Relaxed structures from a DFT study of interstitial B at the Σ5 (310)[001] symmetric tilt grain boundary in CsCl-type RuAl

They can include metastable forms and reference structures, such as a clean host or a free molecule. Learned potentials proposed many of the starting structures, and made any amorphous part.

A slab (Al78BRu78, net moment 1.1 μB), relaxed in r2SCAN with the first 24 atoms held:
157
Lattice="8.9491 0 0 0 9.4332 0 0 0 37.64" pbc="T T F"
Al 0.002 8.624 17.707
Al 2.985 8.624 17.707
Al 5.968 8.624 17.707
Ru 1.493 3.805 18.046
Ru 4.476 3.805 18.046
Ru 7.459 3.805 18.046
Al 0.002 1.776 18.647
Al 2.985 1.776 18.647
Al 5.968 1.776 18.647
Ru 0.002 6.536 18.913
Ru 2.985 6.536 18.913
Ru 5.968 6.536 18.913
Ru 1.493 8.679 19.827
Ru 4.476 8.679 19.827
Ru 7.459 8.679 19.827
Al 0.002 4.094 20.071
Al 2.985 4.094 20.071
Al 5.968 4.094 20.071
Ru 1.493 5.921 20.908
Ru 4.476 5.921 20.908
Ru 7.459 5.921 20.908
Al 0.002 0.979 21.171
Al 2.985 0.979 21.171
Al 5.968 0.979 21.171
B 1.495 4.198 6.281
Ru 5.969 2.751 6.527
Ru 3.018 2.881 6.459
Ru 8.921 2.884 6.457
Ru 4.463 0.94 7.494
Ru 7.476 0.94 7.495
Ru 1.494 1.002 7.487
Al 0.011 5.388 7.543
Al 2.977 5.389 7.542
Al 5.968 5.372 7.598
Ru 4.476 3.545 8.422
Ru 7.461 3.545 8.421
Al 0.032 8.412 8.416
Al 2.956 8.413 8.416
Al 5.969 8.412 8.413
Ru 1.494 3.522 8.462
Ru 1.494 6.482 9.241
Ru 4.465 6.492 9.201
Ru 7.473 6.492 9.201
Al 2.989 1.69 9.441
Al 5.969 1.693 9.43
Al 8.948 1.69 9.442
Al 0.002 4.655 10.337
Al 2.986 4.655 10.337
Al 5.969 4.662 10.34
Ru 1.494 9.279 10.322
Ru 4.478 9.274 10.31
Ru 7.461 9.274 10.311
Ru 1.494 2.739 11.234
Ru 4.477 2.735 11.221
Ru 7.46 2.736 11.221
Al 0.001 7.401 11.209
Al 2.988 7.401 11.208
Al 5.968 7.398 11.195
Al 0 0.845 12.195
Al 2.988 0.845 12.195
Al 5.968 0.846 12.19
Ru 1.494 5.559 12.206
Ru 4.476 5.559 12.2
Ru 7.46 5.559 12.2
Al -0.001 3.638 13.102
Al 2.988 3.638 13.102
Al 5.968 3.638 13.098
Ru 1.493 8.381 13.112
Ru 4.479 8.381 13.11
Ru 7.457 8.381 13.11
Ru 1.493 1.781 14.088
Ru 4.477 1.782 14.086
Ru 7.458 1.782 14.086
Al 0.001 6.539 14.094
Al 2.986 6.539 14.094
Al 5.968 6.537 14.092
Ru 1.493 4.601 14.955
Ru 4.476 4.603 14.954
Ru 7.459 4.602 14.954
Al 0.001 9.304 14.991
Al 2.986 9.304 14.991
Al 5.968 9.304 14.992
Al 0.001 2.809 15.984
Al 2.986 2.809 15.984
Al 5.968 2.81 15.984
Ru 1.493 7.44 16.049
Ru 4.476 7.44 16.048
Ru 7.459 7.44 16.047
Al 0.002 5.479 16.721
Al 2.985 5.479 16.721
Al 5.968 5.479 16.721
Ru 1.494 0.942 16.872
Ru 4.476 0.942 16.872
Ru 7.46 0.942 16.872
Ru 1.493 2.96 21.758
Ru 4.476 2.959 21.757
Ru 7.46 2.959 21.757
Al 0.002 7.744 21.859
Al 2.985 7.744 21.859
Al 5.968 7.744 21.859
Al 0.002 4.818 22.831
Al 2.985 4.818 22.831
Al 5.968 4.818 22.831
Ru 1.493 0.104 22.896
Ru 4.476 0.104 22.896
Ru 7.459 0.104 22.896
Ru 1.493 6.716 23.721
Ru 4.476 6.716 23.721
Ru 7.459 6.716 23.721
Al 0.002 2.025 23.753
Al 2.985 2.025 23.753
Al 5.968 2.025 23.753
Ru 1.494 3.871 24.693
Ru 4.477 3.871 24.693
Ru 7.46 3.871 24.693
Al 0.002 8.561 24.753
Al 2.985 8.561 24.753
Al 5.968 8.561 24.753
Al 0.003 5.782 25.607
Al 2.986 5.782 25.607
Al 5.969 5.782 25.607
Ru 1.494 1.042 25.653
Ru 4.477 1.042 25.653
Ru 7.46 1.042 25.653
Al 0.003 2.914 26.589
Al 2.986 2.914 26.589
Al 5.969 2.914 26.589
Ru 1.494 7.639 26.611
Ru 4.477 7.639 26.611
Ru 7.46 7.639 26.611
Al 0.004 0.091 27.541
Al 2.987 0.091 27.541
Al 5.97 0.091 27.541
Ru 1.495 4.809 27.464
Ru 4.478 4.809 27.464
Ru 7.461 4.809 27.464
Ru 1.496 2.013 28.548
Ru 4.479 2.013 28.548
Ru 7.462 2.013 28.548
Al 0.003 6.653 28.464
Al 2.986 6.653 28.464
Al 5.969 6.653 28.464
Al 0.004 3.894 29.334
Al 2.986 3.894 29.334
Al 5.97 3.894 29.334
Ru 1.496 8.554 29.495
Ru 4.479 8.554 29.495
Ru 7.462 8.554 29.495
Al 0.003 0.944 30.169
Al 2.986 0.944 30.169
Al 5.969 0.944 30.169
Ru 1.496 5.667 30.341
Ru 4.479 5.667 30.341
Ru 7.462 5.667 30.341
Al 0.003 7.44 31.14
Al 2.986 7.44 31.14
Al 5.969 7.44 31.14

A slab (Al78BRu78, net moment 1.2 μB), relaxed in r2SCAN with the first 24 atoms held:
157
Lattice="8.9491 0 0 0 9.4332 0 0 0 37.64" pbc="T T F"
Al 0.002 8.624 17.707
Al 2.985 8.624 17.707
Al 5.968 8.624 17.707
Ru 1.493 3.805 18.046
Ru 4.476 3.805 18.046
Ru 7.459 3.805 18.046
Al 0.002 1.776 18.647
Al 2.985 1.776 18.647
Al 5.968 1.776 18.647
Ru 0.002 6.536 18.913
Ru 2.985 6.536 18.913
Ru 5.968 6.536 18.913
Ru 1.493 8.679 19.827
Ru 4.476 8.679 19.827
Ru 7.459 8.679 19.827
Al 0.002 4.094 20.071
Al 2.985 4.094 20.071
Al 5.968 4.094 20.071
Ru 1.493 5.921 20.908
Ru 4.476 5.921 20.908
Ru 7.459 5.921 20.908
Al 0.002 0.979 21.171
Al 2.985 0.979 21.171
Al 5.968 0.979 21.171
Ru 8.929 2.616 6.486
Ru 3.064 2.833 6.452
Ru 5.908 2.828 6.457
B 0.005 0.543 6.684
Ru 1.802 0.919 7.449
Ru 7.154 0.912 7.461
Ru 4.481 1 7.499
Al 0.004 5.353 7.597
Al 2.973 5.386 7.607
Al 5.978 5.38 7.602
Ru 1.503 3.528 8.381
Ru 7.454 3.523 8.38
Ru 4.476 3.574 8.423
Al 3.035 8.344 8.408
Al 5.916 8.339 8.412
Al 0.003 8.423 8.351
Ru 1.48 6.485 9.224
Ru 7.473 6.48 9.223
Ru 4.476 6.447 9.259
Al 0.009 1.686 9.382
Al 3.026 1.747 9.524
Al 5.924 1.747 9.527
Al 0.004 4.63 10.321
Al 2.962 4.632 10.346
Al 5.988 4.633 10.347
Ru 1.5 9.286 10.261
Ru 4.476 9.269 10.324
Ru 7.454 9.287 10.257
Ru 1.476 2.725 11.231
Ru 7.478 2.724 11.229
Al 0.001 7.419 11.195
Al 2.976 7.402 11.207
Al 5.978 7.402 11.206
Ru 4.476 2.751 11.28
Al 0.002 0.823 12.172
Al 2.976 0.834 12.195
Al 5.978 0.835 12.194
Ru 1.485 5.56 12.197
Ru 4.476 5.555 12.204
Ru 7.468 5.56 12.197
Al 0.001 3.642 13.108
Al 2.966 3.646 13.114
Al 5.987 3.646 13.113
Ru 1.491 8.378 13.107
Ru 4.477 8.379 13.113
Ru 7.462 8.378 13.106
Ru 1.489 1.779 14.083
Ru 4.476 1.783 14.086
Ru 7.464 1.779 14.083
Al 0.001 6.536 14.093
Al 2.984 6.534 14.091
Al 5.969 6.534 14.09
Ru 1.491 4.604 14.961
Ru 4.476 4.601 14.957
Ru 7.461 4.604 14.961
Al 0.002 9.304 14.989
Al 2.984 9.305 14.99
Al 5.969 9.305 14.99
Al 0.002 2.809 15.984
Al 2.983 2.808 15.982
Al 5.97 2.808 15.982
Ru 1.493 7.441 16.044
Ru 4.476 7.44 16.047
Ru 7.459 7.442 16.044
Al 0.001 5.483 16.724
Al 2.986 5.481 16.721
Al 5.966 5.481 16.721
Ru 1.493 0.942 16.872
Ru 4.476 0.942 16.872
Ru 7.46 0.942 16.872
Ru 1.493 2.96 21.758
Ru 4.476 2.959 21.757
Ru 7.46 2.959 21.758
Al 0.001 7.744 21.859
Al 2.985 7.744 21.859
Al 5.968 7.744 21.859
Al 0.002 4.818 22.831
Al 2.985 4.818 22.831
Al 5.968 4.818 22.831
Ru 1.493 0.104 22.896
Ru 4.476 0.104 22.896
Ru 7.459 0.104 22.896
Ru 1.493 6.716 23.721
Ru 4.476 6.716 23.721
Ru 7.459 6.716 23.721
Al 0.002 2.025 23.753
Al 2.985 2.025 23.753
Al 5.968 2.025 23.753
Ru 1.494 3.871 24.693
Ru 4.477 3.871 24.693
Ru 7.46 3.871 24.693
Al 0.002 8.561 24.753
Al 2.985 8.561 24.753
Al 5.968 8.561 24.753
Al 0.003 5.782 25.607
Al 2.986 5.782 25.607
Al 5.969 5.782 25.607
Ru 1.494 1.042 25.653
Ru 4.477 1.042 25.653
Ru 7.46 1.042 25.653
Al 0.003 2.914 26.589
Al 2.986 2.914 26.589
Al 5.969 2.914 26.589
Ru 1.494 7.639 26.611
Ru 4.477 7.639 26.611
Ru 7.46 7.639 26.611
Al 0.004 0.091 27.541
Al 2.987 0.091 27.541
Al 5.97 0.091 27.541
Ru 1.495 4.809 27.464
Ru 4.478 4.809 27.464
Ru 7.461 4.809 27.464
Ru 1.496 2.013 28.548
Ru 4.479 2.013 28.548
Ru 7.462 2.013 28.548
Al 0.003 6.653 28.464
Al 2.986 6.653 28.464
Al 5.969 6.653 28.464
Al 0.003 3.894 29.334
Al 2.986 3.894 29.334
Al 5.97 3.894 29.334
Ru 1.495 8.554 29.495
Ru 4.479 8.554 29.495
Ru 7.462 8.554 29.495
Al 0.003 0.944 30.169
Al 2.986 0.944 30.169
Al 5.969 0.944 30.169
Ru 1.496 5.667 30.341
Ru 4.479 5.667 30.341
Ru 7.462 5.667 30.341
Al 0.003 7.44 31.14
Al 2.986 7.44 31.14
Al 5.969 7.44 31.14
